Relaxed structures from a DFT study of these cases:
- an O vacancy with added F near the interface of amorphous Al2O3 on amorphous SiO2
- an O vacancy near the interface of amorphous Al2O3 on amorphous SiO2

They can include metastable forms and reference structures, such as a clean host or a free molecule. Learned potentials proposed many of the starting structures, and made any amorphous part.

A periodic cell (Al52FO148Si35, charge -1), relaxed in r2SCAN:
236
Lattice="11 0 0 0 11 0 0 0 24.3453" pbc="T T T"
Al 2.376 8.492 0.045
Al 5.323 1.013 0.129
Al 2.498 2.947 0.093
O 2.857 6.392 0.182
O 1.043 1.989 0.312
Si 7.114 7.481 0.262
Si 8.866 5.207 0.369
O 4.186 8.743 0.36
O 4.065 2.197 0.466
Al 5.968 4.885 0.562
O 2.404 10.356 0.565
Al 0.889 0.251 0.742
Al 10.498 2.866 0.711
O 9.356 1.616 0.862
O 7.623 4.383 1.093
O 6.047 6.597 1.17
Al 9.835 7.775 1.269
O 8.089 8.343 1.27
Al 3.82 10.041 1.638
O 5.104 0.239 1.74
O 2.655 3.774 1.693
O 9.462 6.052 1.653
O 1.866 8.081 1.697
Al 2.369 6.392 1.915
O 5.409 4.154 2.037
Al 4.16 2.976 2.145
Al 8.448 1.286 2.272
O 10.907 3.609 2.266
O 0.603 10.901 2.478
O 10.504 8.518 2.641
O 7.474 10.865 2.669
Al 10.296 5.154 2.946
O 1.138 5.596 2.869
Al 5.429 6.817 2.932
Al 7.412 9.134 2.875
Al 1.222 9.245 2.912
O 7.066 2.302 2.988
Al 7.08 4.138 2.957
O 5.798 8.504 2.954
Al 1.513 3.746 3.072
O 3.675 6.47 3.162
O 3.058 9.934 3.196
Al 5.933 0.896 3.266
O 9.637 1.557 3.511
O 4.408 2.064 3.617
O 1.648 2.069 3.745
O 8.754 4.216 3.726
Al 0.249 1.032 3.842
O 6.382 5.628 3.893
O 8.373 8.479 4.164
O 10.058 6.233 4.274
O 2.662 4.124 4.392
Al 10.174 7.984 4.405
O 0.936 8.642 4.553
Al 3.865 10.362 4.719
O 5.564 10.948 4.729
Al 3.025 5.782 4.76
Al 3.094 2.388 4.94
Al 9.042 2.564 4.886
O 10.981 0.16 5.425
O 10.69 2.991 5.435
Al 9.05 5.219 5.385
O 2.848 0.597 5.509
O 8.278 1.121 5.614
O 3.583 8.842 5.562
O 4.399 5.603 5.764
Al 6.167 5.947 5.814
Al 7.882 8.18 5.898
O 7.909 6.367 5.997
Al 1.908 8.386 5.97
O 8.253 3.694 6.057
O 1.998 6.613 6.056
O 6.024 7.711 6.24
O 9.827 8.075 6.194
Al 6.606 0.199 6.303
Al 9.355 10.913 6.267
O 7.92 9.88 6.396
Al 1.425 0.224 6.495
O 3.471 2.983 6.637
O 10.282 5.381 6.688
Al 10.91 3.79 6.945
Al 4.648 8.585 6.956
O 6.214 1.706 7.068
O 6.08 4.631 7.11
Al 7.059 3.166 7.22
O 1.556 9.629 7.175
Al 4.336 4.49 7.251
O 5.567 10.036 7.284
O 1.467 4.178 7.648
Al 9.909 6.896 7.604
O 1.293 1.474 7.731
Al 1.852 5.893 7.739
O 9.822 0.146 7.972
Al 2.539 2.812 8.259
O 3.517 5.763 8.306
O 10.06 3.037 8.351
O 0.539 6.88 8.438
O 3.599 8.62 8.357
O 8.935 8.192 8.564
Al 10.77 1.455 8.695
O 8.781 5.755 8.746
O 7.391 3.356 9.014
O 4.22 3.524 8.982
Al 2.078 9.365 8.995
Al 6.01 9.695 8.951
F 0.223 9.441 9.192
Al 9.288 9.818 9.174
Al 8.987 4.097 9.341
O 7.544 10.471 9.322
Al 7.859 7.118 9.405
O 6.265 7.966 9.569
O 5.175 0.029 9.745
Al 5.814 3.612 9.828
O 1.849 2.678 9.949
O 2.47 10.827 10.004
Al 3.705 5.33 10.127
O 1.783 5.406 10.23
Al 0.724 6.854 10.226
O 10.907 0.961 10.385
O 5.595 5.26 10.376
O 1.918 8.149 10.425
Al 6.769 0.631 10.549
Al 1.696 1.19 10.927
O 9.833 4.127 10.879
O 9.46 9.881 10.932
O 8.344 1.274 11.091
O 5.939 2.378 11.115
O 7.8 6.745 11.119
O 4.043 6.848 11.135
Al 4.063 10.723 11.061
Al 5.886 6.954 11.184
O 10.348 7.199 11.172
Al 1.53 3.935 11.312
Si 9.646 0.382 11.378
O 3.334 4.083 11.712
Si 2.972 7.954 11.674
O 3.731 9.292 11.965
O 5.898 10.877 11.963
O 3.189 0.933 12.081
Si 9.085 7.047 12.134
O 7.635 3.95 12.232
O 1.023 2.33 12.283
Si 9.213 4.258 12.378
Si 6.471 2.937 12.599
O 0.927 4.923 12.655
O 6.068 7.744 12.772
O 10.225 0.594 12.876
O 2.105 7.336 12.882
O 9.277 5.721 13.037
O 8.635 8.207 13.165
O 5.36 3.87 13.326
Si 3.75 3.973 13.297
Si 10.846 2.008 13.388
O 9.776 3.185 13.419
Si 6.15 0.207 13.516
O 6.859 1.684 13.555
Si 1.692 5.939 13.611
Si 3.32 1.04 13.718
Si 7.131 8.387 13.789
O 3.218 2.62 14.043
O 3.101 5.226 14.099
O 6.976 9.991 14.146
O 4.706 0.397 14.226
O 2.16 0.192 14.455
O 0.722 6.363 14.82
O 0.241 1.812 14.937
O 7.062 7.7 15.265
Si 1.127 0.65 15.614
Si 0.001 6.527 16.227
O 0.261 10.416 16.153
O 10.374 8.012 16.43
O 9.805 5.456 16.478
O 1.935 1.285 16.843
Si 6.866 7.838 16.851
O 5.396 7.273 17.242
Si 10.694 9.37 17.242
O 7.067 9.418 17.313
O 1.129 6.297 17.355
O 8.142 1.197 17.604
O 7.801 6.746 17.603
O 1.72 3.739 17.686
Si 8.85 5.54 17.791
O 3.187 8.306 17.896
O 8.207 4.03 17.992
O 9.432 9.984 18.02
Si 1.908 2.214 18.141
Si 7.95 10.593 18.068
Si 1.861 5.229 18.291
O 3.42 5.682 18.312
Si 4.212 7.11 18.292
O 0.716 9.046 18.438
Si 8.017 2.524 18.601
O 3.323 2.034 18.915
O 9.759 6.082 19.031
Si 2.213 9.011 18.968
O 0.769 1.683 19.196
O 2.696 10.511 19.216
O 6.534 2.297 19.252
O 7.293 10.773 19.555
O 1.113 5.193 19.741
O 4.711 7.305 19.841
Si 3.354 0.778 19.942
O 9.069 2.4 19.856
Si 6.359 0.96 20.178
O 4.856 0.413 20.271
Si 10.676 5.712 20.316
O 2.322 8.144 20.334
Si 0.8 1.364 20.804
O 9.706 4.672 21.08
Si 3.652 7.556 21.053
O 2.376 1.159 21.203
Si 9.599 3.099 21.235
O 10.926 0.1 21.274
O 0.01 6.779 21.45
O 0.112 2.605 21.57
O 6.671 1.353 21.681
O 3.343 6.227 21.896
O 4.296 8.65 22.049
O 9.927 8.939 22.132
O 8.626 2.771 22.473
Si 10.099 10.482 22.544
Si 0.022 7.854 22.643
O 8.642 0.141 22.743
Si 7.746 1.472 22.873
O 1.524 8.379 22.918
O 2.468 4.113 23.207
Si 3.399 5.415 23.289
Si 5.037 9.191 23.348
O 5.087 10.763 23.338
O 6.467 8.441 23.52
O 4.936 4.965 23.573
O 7.975 6.301 23.858
O 10.859 10.515 23.95
O 9.995 4.278 24.136
O 10.508 7.372 24.101
O 6.872 1.702 24.211

A periodic cell (Al52FO148Si35, charge +1), relaxed in r2SCAN:
236
Lattice="11 0 0 0 11 0 0 0 24.3453" pbc="T T T"
Al 2.448 8.159 0.097
Al 5.304 1.053 0.218
Al 2.534 3.019 0.225
O 2.939 6.286 0.16
Si 7.132 7.413 0.306
Si 8.93 5.129 0.416
O 4.236 8.635 0.419
O 1.143 1.979 0.482
Al 6.035 4.795 0.614
Al 0.951 0.202 0.733
O 4.042 2.216 0.723
O 2.356 10.143 0.661
Al 10.586 2.825 0.863
O 9.461 1.579 1.122
O 7.692 4.337 1.194
O 6.074 6.53 1.222
Al 9.872 7.722 1.209
O 8.102 8.258 1.367
O 9.605 6 1.649
Al 3.848 9.992 1.584
O 2.668 4.056 1.744
O 1.883 7.745 1.739
O 5.156 0.154 1.788
Al 2.442 5.995 1.955
O 5.479 4.146 2.153
Al 4.083 3.136 2.357
O 0.001 3.634 2.389
Al 8.536 1.243 2.493
O 0.669 10.785 2.47
O 10.562 8.477 2.555
Al 1.363 9.098 2.785
O 7.517 10.83 2.772
Al 7.406 9.113 2.876
Al 7.172 4.071 3.021
Al 10.373 5.2 3.037
Al 5.471 6.661 2.967
O 7.146 2.25 3.139
O 3.744 6.324 3.191
O 5.934 8.311 3.199
O 3.143 9.765 3.175
Al 5.926 0.878 3.281
O 1.243 5.542 3.334
Al 1.3 3.642 3.64
O 4.474 2.011 3.671
O 9.703 1.423 3.828
O 8.864 4.244 3.752
Al 0.376 0.789 3.86
O 1.708 1.917 3.912
O 6.489 5.562 4.011
O 9.928 6.418 4.236
Al 10.348 8.094 4.298
O 2.87 3.964 4.441
O 8.347 8.687 4.425
O 1.065 8.545 4.487
O 9.465 9.691 4.583
Al 3.902 10.175 4.702
O 5.572 10.812 4.694
Al 2.945 5.717 4.751
Al 3.246 2.243 5.028
Al 9.402 2.697 5.031
O 0.025 3.522 5.152
Al 9.027 5.35 5.339
O 0.297 10.955 5.431
O 3.049 0.452 5.615
O 3.529 8.721 5.655
O 4.369 5.662 5.781
Al 6.168 5.941 5.814
O 8.377 3.79 6.035
Al 1.836 8.281 6.005
O 7.972 6.534 6.077
Al 9.556 10.814 6.133
O 1.951 6.55 6.183
Al 6.374 0.071 6.314
F 10.219 8.035 6.304
Al 7.671 8.291 6.301
O 9.519 1.554 6.443
O 5.989 7.66 6.444
O 7.876 10.093 6.425
Al 1.611 0.12 6.581
O 6.524 1.716 6.627
O 10.276 5.468 6.65
O 3.572 2.9 6.711
Al 0.023 3.937 6.888
O 6.099 4.612 7.049
Al 4.569 8.469 7.028
Al 7.157 3.201 7.131
Al 4.326 4.542 7.254
O 5.406 10.003 7.255
O 1.642 9.49 7.373
O 1.269 1.487 7.623
O 1.576 4.221 7.605
Al 9.826 6.792 7.676
Al 1.848 5.92 7.938
O 9.992 10.662 7.896
Al 10.508 1.407 8.201
Al 2.528 2.793 8.233
O 8.552 8.167 8.174
O 10.154 3.189 8.28
O 3.582 5.916 8.315
O 0.415 6.924 8.51
O 3.903 8.759 8.647
O 8.74 5.779 8.781
O 7.404 3.35 8.931
Al 8.793 9.843 8.896
O 4.249 3.657 8.977
Al 5.581 9.667 9.017
Al 2.319 9.381 9.069
O 7.194 10.477 9.199
Al 9.016 4.085 9.309
Al 7.686 7.077 9.377
O 6.182 7.997 9.628
O 4.95 0.185 9.71
Al 5.858 3.697 9.799
O 1.914 2.722 9.904
O 10.787 1.065 10.027
O 2.335 10.859 9.986
Al 3.739 5.338 10.115
O 1.768 5.437 10.069
Al 0.661 6.839 10.294
O 1.841 8.19 10.347
O 5.632 5.337 10.362
Al 6.595 0.696 10.472
O 9.471 9.863 10.494
Al 1.512 1.248 10.785
O 8.25 1.214 10.827
O 9.81 4.175 10.849
Si 9.608 0.378 11.012
O 5.892 2.436 11.055
O 7.757 6.798 11.1
O 3.98 6.865 11.134
Al 3.969 10.855 11.127
Al 1.506 3.952 11.235
Al 5.837 7.009 11.229
O 10.282 7.275 11.168
Si 2.912 7.985 11.641
O 3.302 4.16 11.656
O 3.674 9.329 11.861
O 5.782 10.937 11.907
O 3.029 0.994 12.076
O 0.882 2.367 12.139
O 7.575 3.997 12.133
Si 9.024 7.083 12.135
Si 9.159 4.28 12.338
O 10.178 0.537 12.523
O 0.884 5.021 12.505
Si 6.418 2.99 12.553
O 1.979 7.404 12.801
O 6.007 7.79 12.79
O 9.223 5.739 13.01
O 8.577 8.272 13.122
Si 10.707 1.921 13.217
O 9.672 3.132 13.321
O 5.296 3.894 13.289
Si 3.685 4.039 13.258
Si 6.086 0.272 13.467
O 6.856 1.718 13.451
Si 1.603 5.993 13.555
Si 3.218 1.121 13.71
Si 7.084 8.443 13.794
O 3.088 2.711 13.988
O 3.03 5.312 14.018
O 6.9 10.052 14.088
O 4.652 0.535 14.158
O 2.139 0.219 14.481
O 0.04 1.604 14.75
O 0.615 6.376 14.749
O 7.056 7.758 15.251
Si 1.013 0.619 15.581
Si 10.952 6.527 16.204
O 0.272 10.34 16.181
O 10.303 7.996 16.438
O 9.782 5.431 16.458
O 1.711 1.413 16.771
Si 6.862 7.867 16.848
O 5.377 7.336 17.211
O 1.137 6.333 17.27
Si 10.673 9.323 17.288
O 7.088 9.44 17.304
O 8.139 1.205 17.636
O 1.738 3.818 17.639
O 7.773 6.738 17.563
Si 8.813 5.527 17.767
O 3.199 8.385 17.944
O 8.156 4.028 17.973
Si 1.834 2.29 18.098
O 9.438 9.994 18.064
Si 7.953 10.603 18.095
Si 1.862 5.298 18.255
O 3.414 5.758 18.304
Si 4.221 7.175 18.294
O 0.683 8.932 18.476
Si 7.982 2.537 18.621
O 3.271 2.009 18.797
O 9.722 6.068 19.002
Si 2.179 9.014 19.021
O 0.709 1.848 19.2
O 6.5 2.293 19.271
O 2.53 10.553 19.252
O 7.257 10.767 19.565
O 1.102 5.258 19.697
O 4.762 7.336 19.834
Si 3.284 0.815 19.893
O 9.027 2.463 19.883
O 4.783 0.408 20.208
Si 6.296 0.943 20.166
Si 10.662 5.755 20.282
O 2.376 8.156 20.389
Si 0.763 1.456 20.789
O 9.731 4.732 21.117
Si 3.72 7.546 21.062
O 10.93 0.137 21.188
O 2.35 1.282 21.161
Si 9.54 3.164 21.264
O 10.995 6.878 21.36
O 0.02 2.607 21.648
O 6.576 1.286 21.697
O 3.46 6.183 21.887
O 4.366 8.612 22.099
O 9.956 9.018 22.144
O 8.476 2.885 22.453
Si 10.123 10.574 22.491
Si 0.028 7.888 22.604
O 8.683 0.272 22.738
Si 7.678 1.527 22.838
O 1.544 8.292 22.991
O 2.577 4.025 23.204
Si 3.508 5.329 23.252
Si 5.061 9.162 23.412
O 5.015 10.74 23.491
O 5.033 4.875 23.605
O 6.517 8.441 23.61
O 7.995 6.22 23.933
O 10.911 10.648 23.877
O 10.437 7.341 24.014
O 6.842 1.743 24.216
O 10.041 4.162 24.211

A periodic cell (Al52FO148Si35, charge -1), relaxed in r2SCAN:
236
Lattice="11 0 0 0 11 0 0 0 24.3453" pbc="T T T"
O 2.898 6.305 0.076
Si 7.073 7.331 0.139
Al 2.419 8.211 0.068
Al 5.208 1.034 0.246
Al 2.529 3.061 0.202
O 4.235 8.559 0.263
Si 8.917 5.101 0.435
O 1.151 2.018 0.553
Al 5.981 4.678 0.615
O 3.977 2.219 0.747
Al 1.107 0.216 0.806
O 2.445 10.04 0.762
Al 10.58 2.829 0.96
Al 9.783 7.722 1.049
O 9.361 1.658 1.129
O 6.053 6.464 1.115
O 8.013 8.28 1.121
O 7.663 4.327 1.206
O 2.663 4.164 1.619
O 9.557 6.038 1.644
O 1.843 7.713 1.689
Al 4.085 9.689 1.738
O 5.117 0.134 1.78
Al 2.396 5.992 1.887
O 5.433 4.091 2.169
O 10.484 8.625 2.274
O 10.964 3.738 2.442
Al 3.945 3.225 2.495
O 0.744 10.839 2.498
Al 8.531 1.284 2.557
O 5.588 8.555 2.607
Al 7.271 9.166 2.622
Al 1.363 9.116 2.714
O 7.463 10.889 2.682
Al 5.392 6.777 2.799
Al 7.14 4.118 3.027
Al 10.366 5.351 3.098
O 3.709 6.365 3.107
O 7.126 2.293 3.22
O 3.131 9.721 3.22
Al 5.89 0.892 3.261
O 1.264 5.567 3.404
O 4.412 1.952 3.675
O 9.753 1.606 3.791
Al 1.156 3.552 3.761
O 8.803 4.408 3.802
O 6.38 5.697 3.891
Al 0.192 0.504 4.037
O 8.019 8.346 3.955
Al 10.023 8.426 3.982
O 1.545 1.845 4.12
O 2.904 3.896 4.205
O 9.911 6.621 4.257
O 0.882 8.542 4.324
O 9.773 10.145 4.412
Al 2.816 5.747 4.622
Al 3.83 10.231 4.728
O 5.569 10.755 4.666
Al 3.168 2.21 5.025
Al 9.431 2.736 5.078
O 0 3.666 5.218
Al 8.99 5.512 5.355
Al 7.423 8.296 5.604
O 4.223 5.592 5.713
Al 6.015 5.954 5.675
O 3.268 8.872 5.718
O 0.54 10.882 5.697
O 3.189 0.527 5.759
O 5.727 7.748 5.943
Al 1.459 8.406 5.96
O 8.456 3.84 6.112
O 1.892 6.647 6.089
O 7.803 6.603 6.067
Al 9.661 10.702 6.105
O 7.905 9.916 6.241
Al 6.455 0.006 6.255
O 9.633 1.508 6.393
F 10.577 8.203 6.539
O 6.633 1.655 6.623
O 3.451 2.989 6.687
O 10.236 5.629 6.67
Al 1.81 0.134 6.788
Al 10.915 4.067 6.946
O 6.048 4.584 6.902
Al 4.47 8.531 6.919
Al 7.153 3.21 7.093
Al 4.292 4.534 7.202
O 5.476 9.955 7.235
O 1.657 9.511 7.564
O 1.486 4.3 7.667
Al 1.887 6.005 7.747
O 1.327 1.51 7.762
Al 9.946 6.924 7.786
O 9.925 10.701 7.94
Al 10.515 1.402 8.145
Al 2.47 2.875 8.261
O 10.124 3.179 8.293
O 3.562 5.906 8.298
O 8.836 8.155 8.478
O 0.55 6.878 8.587
O 3.972 8.719 8.64
O 8.796 5.743 8.797
O 7.362 3.366 8.909
O 4.252 3.662 8.965
Al 5.646 9.588 8.983
Al 8.877 9.819 9.007
Al 2.395 9.334 9.147
O 7.246 10.412 9.233
Al 8.995 4.066 9.329
Al 7.813 7.069 9.408
O 6.26 7.92 9.613
O 5 0.097 9.734
Al 5.839 3.659 9.812
O 1.976 2.746 9.974
O 10.824 1.085 10.057
Al 3.754 5.351 10.115
O 2.399 10.824 10.076
O 1.869 5.408 10.285
Al 0.771 6.793 10.345
O 5.643 5.293 10.393
O 1.917 8.17 10.444
Al 6.636 0.635 10.473
O 9.524 9.893 10.616
Al 1.542 1.242 10.774
O 8.271 1.232 10.822
O 9.793 4.139 10.878
Si 9.645 0.424 11.049
O 5.913 2.409 11.086
O 7.831 6.755 11.135
O 4.058 6.866 11.158
Al 5.91 6.963 11.214
O 10.389 7.217 11.236
Al 4.013 10.816 11.164
Al 1.619 3.922 11.352
Si 2.989 7.955 11.72
O 3.396 4.099 11.774
O 5.84 10.899 11.934
O 3.716 9.315 11.972
O 3.131 0.992 12.13
O 0.951 2.322 12.188
O 7.593 3.98 12.2
Si 9.101 7.045 12.161
Si 9.179 4.256 12.37
O 10.169 0.575 12.58
Si 6.454 2.945 12.584
O 0.953 4.907 12.672
O 6.076 7.762 12.783
O 2.084 7.327 12.883
O 9.272 5.709 13.056
O 8.65 8.235 13.152
Si 10.758 1.932 13.254
O 9.718 3.134 13.37
O 5.364 3.817 13.405
Si 3.756 3.984 13.364
Si 6.147 0.231 13.487
O 6.922 1.67 13.469
Si 1.687 5.932 13.648
Si 3.293 1.081 13.756
Si 7.147 8.408 13.789
O 3.15 2.657 14.101
O 3.112 5.259 14.143
O 6.967 10.011 14.108
O 4.726 0.486 14.214
O 2.202 0.18 14.528
O 0.115 1.623 14.786
O 0.69 6.371 14.822
O 7.094 7.717 15.251
Si 1.062 0.606 15.598
Si 10.948 6.516 16.23
O 0.264 10.34 16.16
O 9.758 5.431 16.444
O 10.298 7.989 16.442
O 1.744 1.368 16.821
Si 6.855 7.843 16.835
O 5.362 7.303 17.161
Si 10.662 9.331 17.268
O 7.067 9.42 17.292
O 1.08 6.316 17.353
O 7.759 6.728 17.587
O 8.135 1.199 17.654
O 1.692 3.789 17.693
Si 8.789 5.498 17.754
O 8.107 4.008 17.927
O 3.174 8.353 17.873
O 9.415 9.985 18.04
Si 1.814 2.257 18.143
Si 7.929 10.59 18.086
Si 4.202 7.151 18.247
Si 1.838 5.274 18.302
O 3.395 5.731 18.284
O 0.679 8.974 18.456
Si 7.967 2.539 18.632
O 3.241 2.007 18.869
O 9.702 5.976 19.001
Si 2.184 8.99 18.98
O 0.676 1.78 19.215
O 2.598 10.508 19.243
O 6.491 2.277 19.282
O 7.216 10.739 19.544
O 1.101 5.25 19.755
O 4.762 7.337 19.77
Si 3.27 0.787 19.941
O 9.016 2.546 19.888
Si 6.301 0.93 20.192
O 4.776 0.441 20.279
Si 10.648 5.77 20.299
O 2.354 8.08 20.308
Si 0.709 1.411 20.814
Si 3.722 7.552 21.012
O 10.832 0.123 21.207
O 2.292 1.2 21.187
O 9.77 4.766 21.203
O 10.915 7.026 21.234
Si 9.529 3.195 21.306
O 0.002 2.598 21.648
O 6.67 1.244 21.693
O 3.518 6.198 21.851
O 4.306 8.727 21.948
O 9.894 9.063 22.322
O 8.448 2.917 22.47
Si 0.004 7.901 22.587
Si 10.131 10.626 22.611
O 8.706 0.331 22.916
Si 7.662 1.561 22.917
O 1.516 8.332 22.94
O 2.572 4.018 23.127
Si 3.5 5.328 23.222
Si 5.047 9.147 23.3
O 6.441 8.281 23.373
O 5.117 10.717 23.457
O 5.014 4.836 23.578
O 8.007 6.143 23.86
O 10.467 7.192 23.933
O 0.068 10.76 23.883
O 6.713 1.833 24.2
O 10.044 4.14 24.254

A periodic cell (Al52FO148Si35, net moment 1 μB), relaxed in r2SCAN:
236
Lattice="11 0 0 0 11 0 0 0 24.3453" pbc="T T T"
O 2.908 6.283 0.125
Si 7.088 7.348 0.145
Al 2.423 8.191 0.087
Al 5.239 1.023 0.239
Al 2.526 3.046 0.216
O 4.236 8.558 0.286
Si 8.931 5.109 0.413
O 1.157 1.995 0.538
Al 6.018 4.712 0.591
O 4.001 2.215 0.74
Al 1.09 0.199 0.781
O 2.437 10.042 0.781
Al 10.589 2.823 0.925
O 9.396 1.637 1.137
O 6.072 6.48 1.125
Al 9.806 7.72 1.067
O 8.037 8.28 1.141
O 7.686 4.323 1.19
O 9.552 6.031 1.649
O 2.657 4.108 1.693
O 1.851 7.719 1.718
Al 4.074 9.706 1.735
O 5.135 0.138 1.792
Al 2.406 5.99 1.923
O 5.46 4.115 2.144
O 10.49 8.6 2.33
Al 4.023 3.167 2.397
O 10.968 3.689 2.433
Al 8.528 1.28 2.537
O 0.706 10.839 2.496
Al 7.293 9.149 2.634
O 5.619 8.544 2.653
Al 1.369 9.124 2.732
O 7.494 10.869 2.734
Al 5.405 6.766 2.817
Al 7.148 4.113 3.012
Al 10.339 5.275 3.07
O 3.719 6.368 3.143
O 7.135 2.284 3.196
O 3.122 9.734 3.22
Al 5.9 0.89 3.276
O 1.243 5.564 3.368
O 4.451 2.009 3.678
Al 1.243 3.667 3.707
O 9.729 1.504 3.834
O 8.815 4.339 3.79
Al 0.366 0.776 3.92
O 6.416 5.696 3.905
O 1.671 1.951 3.974
Al 10.102 8.248 4.019
O 8.092 8.386 3.993
O 9.925 6.518 4.261
O 2.898 3.983 4.356
O 0.9 8.544 4.363
Al 2.882 5.767 4.697
O 9.718 9.881 4.651
Al 3.812 10.221 4.738
O 5.53 10.783 4.677
Al 3.228 2.28 5.034
Al 9.405 2.747 5.059
O 0.015 3.604 5.196
Al 8.996 5.468 5.385
O 0.4 0.015 5.527
O 3.088 0.537 5.684
Al 6.066 5.973 5.708
Al 7.462 8.333 5.651
O 3.28 8.835 5.707
O 4.286 5.652 5.77
O 5.781 7.776 5.964
Al 1.487 8.33 5.994
O 8.419 3.851 6.088
O 1.913 6.599 6.129
O 7.858 6.63 6.072
O 7.856 10.005 6.239
Al 9.564 10.816 6.176
Al 6.385 0.053 6.275
O 9.53 1.571 6.44
F 10.609 8.118 6.526
O 6.566 1.699 6.617
Al 1.69 0.151 6.688
O 3.522 2.963 6.713
O 10.25 5.578 6.679
Al 10.964 4.027 6.93
Al 4.48 8.513 6.92
O 6.083 4.621 6.95
Al 7.154 3.22 7.115
Al 4.326 4.549 7.244
O 5.435 9.973 7.235
O 1.604 9.545 7.482
O 1.53 4.267 7.65
O 1.285 1.519 7.702
Al 1.895 5.969 7.821
Al 9.937 6.892 7.782
O 9.933 10.724 7.947
Al 10.511 1.436 8.224
Al 2.504 2.846 8.261
O 10.141 3.206 8.304
O 3.582 5.902 8.327
O 8.827 8.168 8.442
O 0.537 6.872 8.588
O 3.93 8.725 8.612
O 8.78 5.758 8.789
O 7.38 3.364 8.922
O 4.267 3.654 8.98
Al 5.627 9.597 8.982
Al 8.876 9.822 9.017
Al 2.357 9.359 9.098
O 7.24 10.416 9.219
Al 9.001 4.089 9.335
Al 7.799 7.09 9.397
O 6.237 7.93 9.589
O 4.994 0.107 9.723
Al 5.854 3.666 9.827
O 1.965 2.731 9.956
O 2.384 10.838 10.036
O 10.822 1.092 10.072
Al 3.755 5.339 10.143
O 1.851 5.409 10.24
O 5.645 5.298 10.407
Al 0.756 6.805 10.355
O 1.901 8.188 10.406
Al 6.628 0.642 10.473
O 9.532 9.896 10.616
Al 1.556 1.242 10.801
O 8.269 1.226 10.818
O 9.798 4.158 10.879
Si 9.641 0.426 11.066
O 5.912 2.406 11.085
O 7.815 6.784 11.121
O 4.043 6.876 11.146
Al 4.005 10.821 11.149
Al 5.897 6.973 11.215
O 10.365 7.237 11.224
Al 1.591 3.929 11.326
O 3.378 4.117 11.743
Si 2.97 7.97 11.69
O 5.827 10.904 11.925
O 3.701 9.325 11.951
O 3.096 0.989 12.104
O 0.937 2.34 12.184
O 7.592 3.978 12.185
Si 9.082 7.067 12.157
Si 9.174 4.272 12.371
O 10.167 0.586 12.59
Si 6.449 2.95 12.584
O 0.932 4.932 12.633
O 2.046 7.339 12.836
O 6.059 7.769 12.78
O 9.25 5.728 13.048
O 8.629 8.255 13.147
Si 10.752 1.949 13.263
Si 3.742 4 13.339
O 9.712 3.152 13.372
O 5.349 3.832 13.379
Si 6.128 0.237 13.483
O 6.907 1.674 13.469
Si 1.666 5.948 13.622
Si 3.265 1.091 13.736
Si 7.127 8.414 13.794
O 3.129 2.672 14.062
O 3.095 5.278 14.105
O 6.938 10.017 14.111
O 4.698 0.5 14.188
O 2.174 0.191 14.502
O 0.108 1.643 14.795
O 0.677 6.378 14.803
O 7.081 7.719 15.251
Si 1.049 0.608 15.595
Si 10.948 6.514 16.222
O 0.249 10.342 16.152
O 9.762 5.425 16.441
O 10.3 7.985 16.439
O 1.754 1.353 16.816
Si 6.855 7.839 16.84
O 5.368 7.292 17.177
O 1.089 6.305 17.335
Si 10.659 9.329 17.264
O 7.065 9.415 17.298
O 7.768 6.725 17.582
O 8.129 1.192 17.651
O 1.685 3.774 17.683
Si 8.794 5.494 17.751
O 8.115 4.003 17.931
O 3.175 8.334 17.884
O 9.416 9.98 18.043
Si 1.816 2.245 18.138
Si 7.929 10.584 18.088
Si 1.84 5.26 18.286
O 3.398 5.71 18.277
Si 4.203 7.131 18.253
O 0.681 8.972 18.449
Si 7.967 2.532 18.627
O 3.243 2.003 18.868
O 9.706 5.971 19.002
Si 2.183 8.985 18.978
O 0.679 1.763 19.212
O 2.604 10.502 19.234
O 6.493 2.276 19.286
O 7.224 10.737 19.552
O 1.109 5.24 19.744
O 4.746 7.31 19.786
Si 3.275 0.779 19.934
O 9.017 2.524 19.887
Si 6.302 0.926 20.189
O 4.779 0.431 20.279
Si 10.657 5.752 20.291
O 2.344 8.091 20.323
Si 0.716 1.39 20.806
Si 3.706 7.544 21.017
O 10.849 0.093 21.207
O 2.298 1.186 21.186
O 9.782 4.745 21.198
Si 9.536 3.175 21.296
O 10.933 6.99 21.253
O 6.655 1.242 21.699
O 0.002 2.567 21.651
O 3.487 6.203 21.881
O 4.304 8.707 21.966
O 9.894 9.03 22.317
O 8.462 2.902 22.474
Si 0.009 7.875 22.592
Si 10.128 10.595 22.593
O 8.707 0.308 22.898
Si 7.671 1.545 22.902
O 1.517 8.312 22.968
O 2.565 4.02 23.163
Si 3.497 5.327 23.239
Si 5.04 9.142 23.307
O 6.452 8.308 23.397
O 5.093 10.712 23.467
O 5.015 4.839 23.581
O 8.003 6.149 23.856
O 0.039 10.716 23.891
O 10.47 7.178 23.951
O 6.749 1.801 24.213
O 10.064 4.149 24.242
